Relaxed surfaces of U2Al7Ta4 (R-3m)

Miller indices refer to the conventional cell with roughly a = 5.2 Å, c = 28.5 Å. A slab's termination, or an adsorbate's site, needn't be the most stable one. Unless it was free, the lattice is the bulk crystal's, which may come from another functional.

A (0001) slab (14 Al, 8 Ta and 4 U atoms, net moment 0.1 μB), relaxed in r2SCAN with the first 13 atoms held:
26
Lattice="5.232 0 0 -2.616 4.531 0 0 0 32.7017" pbc="T T F"
U 0 0 6.545
Al 2.616 1.51 6.805
U 0 3.021 7.345
Al 1.297 0.749 9.277
Al 3.935 0.749 9.277
Al 2.616 3.034 9.277
Ta 0 3.021 10.447
Ta 0 0 11.737
Ta 2.616 1.51 11.657
Ta 0 3.021 12.946
Al 1.317 0.761 14.113
Al 3.915 0.761 14.113
Al 2.616 3.01 14.113
U 0 3.021 16.084
Al 0 0 16.499
U 2.616 1.51 16.943
Al 0 1.522 18.887
Al -1.298 3.77 18.887
Al 1.298 3.77 18.887
Ta 2.616 1.51 20.101
Ta 0 0 21.237
Ta 0 3.021 21.27
Ta 2.616 1.51 22.67
Al 0 1.509 23.694
Al -1.309 3.777 23.694
Al 1.309 3.777 23.694

A (0001) slab (14 Al, 8 Ta and 4 U atoms, net moment 6.3 μB), relaxed in r2SCAN with the first 13 atoms held:
26
Lattice="5.232 0 0 -2.616 4.531 0 0 0 32.7017" pbc="T T F"
Al 0 1.509 6.504
Al -1.309 3.777 6.504
Al 1.309 3.777 6.504
Ta 2.616 1.51 7.547
Ta 0 3.021 8.921
Ta 0 0 8.955
Ta 2.616 1.51 10.126
Al 0 1.521 11.293
Al -1.299 3.77 11.293
Al 1.299 3.77 11.293
U 2.616 1.51 13.268
Al 0 0 13.691
U 0 3.021 14.113
Al 1.318 0.761 16.085
Al 3.914 0.761 16.085
Al 2.616 3.009 16.085
Ta 0 3.021 17.249
Ta 0 0 18.449
Ta 2.616 1.51 18.555
Ta 0 3.021 19.761
Al 1.297 0.749 20.916
Al 3.935 0.749 20.916
Al 2.616 3.034 20.916
U 0 3.021 22.896
Al 2.616 1.51 23.388
U 0 0 23.637

A (0001) slab with H added as an adsorbate (42 Al, 1 H, 24 Ta and 12 U atoms, net moment 18.5 μB), relaxed in r2SCAN with the first 39 atoms held:
79
Lattice="0 9.0621 0 -7.848 4.531 0 0 0 32.7017" pbc="T T F"
Al 0 1.509 6.504
Al -6.541 3.777 6.504
Al -3.923 3.777 6.504
Al -1.309 3.777 6.504
Al -2.616 6.04 6.504
Al -6.539 8.308 6.504
Al -3.925 8.308 6.504
Al -1.307 8.308 6.504
Al -5.232 10.571 6.504
Ta -2.616 1.51 7.547
Ta -5.232 6.041 7.547
Ta 0 6.041 7.547
Ta -5.232 3.021 8.921
Ta 0 3.021 8.921
Ta -2.616 7.552 8.921
Ta 0 0 8.955
Ta -2.616 4.531 8.955
Ta -5.232 9.062 8.955
Ta -2.616 1.51 10.126
Ta -5.232 6.041 10.126
Ta 0 6.041 10.126
Al 0 1.521 11.293
Al -6.531 3.77 11.293
Al -3.933 3.77 11.293
Al -1.299 3.77 11.293
Al -2.616 6.052 11.293
Al -6.549 8.301 11.293
Al -3.915 8.301 11.293
Al -1.317 8.301 11.293
Al -5.232 10.583 11.293
U -2.616 1.51 13.268
U -5.232 6.041 13.268
U 0 6.041 13.268
Al 0 0 13.691
Al -2.616 4.531 13.691
Al -5.232 9.062 13.691
U -5.232 3.021 14.113
U 0 3.021 14.113
U -2.616 7.552 14.113
Al -2.617 3.008 16.084
Al -6.53 5.292 16.087
Al -3.935 5.293 16.082
Al -1.298 5.294 16.084
Al -5.232 7.541 16.087
Al 0 7.54 16.088
Al -6.549 9.824 16.088
Al -3.914 9.823 16.088
Al -1.318 9.821 16.088
Ta -0.002 3.022 17.242
Ta -5.23 3.022 17.25
Ta -2.616 7.549 17.25
Ta -2.624 4.536 18.449
Ta -2.616 1.51 18.546
Ta -5.229 6.04 18.54
Ta 0 6.041 18.546
Ta -5.23 9.063 18.461
Ta 0 9.06 18.461
Ta 0 3.021 19.747
Ta -2.616 7.555 19.765
Ta -5.235 12.081 19.765
Al -2.614 3.033 20.905
Al -6.555 5.283 20.915
Al -3.913 5.28 20.908
Al -1.318 5.278 20.905
Al -5.237 7.566 20.915
Al -6.527 9.811 20.926
Al -3.934 9.81 20.926
Al -1.297 9.809 20.926
Al -7.847 12.095 20.926
U -5.226 3.042 22.892
U -0.014 3.029 22.873
U -2.631 7.536 22.892
Al -5.221 6.035 23.369
Al -7.835 10.574 23.394
Al -2.611 10.56 23.394
U -2.614 4.53 23.626
U -7.806 4.533 23.681
U -5.213 9.025 23.681
H -6.525 6.788 24.487

A (0001) slab with H added as an adsorbate (42 Al, 1 H, 24 Ta and 12 U atoms, net moment 18.2 μB), relaxed in r2SCAN with the first 39 atoms held:
79
Lattice="0 9.0621 0 -7.848 4.531 0 0 0 32.7017" pbc="T T F"
Al 0 1.509 6.504
Al -6.541 3.777 6.504
Al -3.923 3.777 6.504
Al -1.309 3.777 6.504
Al -2.616 6.04 6.504
Al -6.539 8.308 6.504
Al -3.925 8.308 6.504
Al -1.307 8.308 6.504
Al -5.232 10.571 6.504
Ta -2.616 1.51 7.547
Ta -5.232 6.041 7.547
Ta 0 6.041 7.547
Ta -5.232 3.021 8.921
Ta 0 3.021 8.921
Ta -2.616 7.552 8.921
Ta 0 0 8.955
Ta -2.616 4.531 8.955
Ta -5.232 9.062 8.955
Ta -2.616 1.51 10.126
Ta -5.232 6.041 10.126
Ta 0 6.041 10.126
Al 0 1.521 11.293
Al -6.531 3.77 11.293
Al -3.933 3.77 11.293
Al -1.299 3.77 11.293
Al -2.616 6.052 11.293
Al -6.549 8.301 11.293
Al -3.915 8.301 11.293
Al -1.317 8.301 11.293
Al -5.232 10.583 11.293
U -2.616 1.51 13.268
U -5.232 6.041 13.268
U 0 6.041 13.268
Al 0 0 13.691
Al -2.616 4.531 13.691
Al -5.232 9.062 13.691
U -5.232 3.021 14.113
U 0 3.021 14.113
U -2.616 7.552 14.113
Al -2.618 3.008 16.086
Al -6.53 5.291 16.085
Al -3.934 5.292 16.085
Al -1.298 5.293 16.085
Al -5.232 7.54 16.088
Al 0 7.54 16.085
Al -6.55 9.823 16.088
Al -3.915 9.822 16.088
Al -1.32 9.821 16.086
Ta -5.232 3.021 17.246
Ta 0 3.02 17.245
Ta -2.616 7.551 17.246
Ta 0 -0.001 18.454
Ta -2.616 4.532 18.454
Ta -5.231 6.039 18.545
Ta -0.002 6.043 18.545
Ta -5.234 9.061 18.463
Ta -2.617 10.572 18.547
Ta -0.002 3.02 19.747
Ta -2.623 7.551 19.759
Ta -5.236 12.077 19.759
Al -2.623 3.03 20.911
Al -6.557 5.279 20.911
Al -3.919 5.278 20.914
Al -1.323 5.275 20.911
Al -5.237 7.563 20.917
Al -0.005 7.56 20.914
Al -6.532 9.807 20.917
Al -3.94 9.808 20.923
Al -1.303 9.807 20.911
U -5.242 3.031 22.891
U -0.023 3.007 22.945
U -2.612 7.538 22.891
Al -5.231 6.038 23.368
Al -0.002 6.044 23.368
Al -2.632 10.563 23.378
U -2.621 4.524 23.633
U -0.008 9.062 23.633
U -5.264 9.043 23.678
H -6.914 8.091 24.833

A (0001) slab (42 Al, 24 Ta and 12 U atoms, net moment 18.3 μB), relaxed in r2SCAN with the first 39 atoms held:
78
Lattice="0 9.0621 0 -7.848 4.531 0 0 0 32.7017" pbc="T T F"
Al 0 1.509 6.504
Al -6.541 3.777 6.504
Al -3.923 3.777 6.504
Al -1.309 3.777 6.504
Al -2.616 6.04 6.504
Al -6.539 8.308 6.504
Al -3.925 8.308 6.504
Al -1.307 8.308 6.504
Al -5.232 10.571 6.504
Ta -2.616 1.51 7.547
Ta -5.232 6.041 7.547
Ta 0 6.041 7.547
Ta -5.232 3.021 8.921
Ta 0 3.021 8.921
Ta -2.616 7.552 8.921
Ta 0 0 8.955
Ta -2.616 4.531 8.955
Ta -5.232 9.062 8.955
Ta -2.616 1.51 10.126
Ta -5.232 6.041 10.126
Ta 0 6.041 10.126
Al 0 1.521 11.293
Al -6.531 3.77 11.293
Al -3.933 3.77 11.293
Al -1.299 3.77 11.293
Al -2.616 6.052 11.293
Al -6.549 8.301 11.293
Al -3.915 8.301 11.293
Al -1.317 8.301 11.293
Al -5.232 10.583 11.293
U -2.616 1.51 13.268
U -5.232 6.041 13.268
U 0 6.041 13.268
Al 0 0 13.691
Al -2.616 4.531 13.691
Al -5.232 9.062 13.691
U -5.232 3.021 14.113
U 0 3.021 14.113
U -2.616 7.552 14.113
Al -1.318 0.761 16.086
Al -2.616 3.009 16.086
Al -6.53 5.292 16.086
Al -3.934 5.292 16.085
Al -1.298 5.292 16.086
Al -5.232 7.54 16.086
Al 0 7.54 16.086
Al -6.55 9.823 16.086
Al -3.914 9.823 16.086
Ta -5.232 3.021 17.245
Ta 0 3.021 17.245
Ta -2.616 7.552 17.245
Ta 0 0 18.454
Ta -2.616 1.51 18.547
Ta -2.616 4.531 18.456
Ta -5.232 6.041 18.546
Ta 0 6.041 18.547
Ta -5.232 9.062 18.454
Ta -5.233 3.021 19.761
Ta -0.001 3.021 19.761
Ta -2.617 7.552 19.761
Al -1.297 0.749 20.913
Al -2.616 3.034 20.912
Al -6.552 5.28 20.911
Al -3.913 5.28 20.911
Al -1.32 5.28 20.912
Al -5.232 7.565 20.911
Al 0 7.566 20.912
Al -6.529 9.811 20.913
Al -3.936 9.811 20.912
U -5.232 3.021 22.899
U 0 3.021 22.899
U -2.616 7.552 22.899
Al -2.616 1.51 23.367
Al -5.232 6.042 23.368
Al 0.001 6.041 23.367
U -0.001 0.001 23.634
U -2.617 4.532 23.633
U -5.234 9.062 23.634
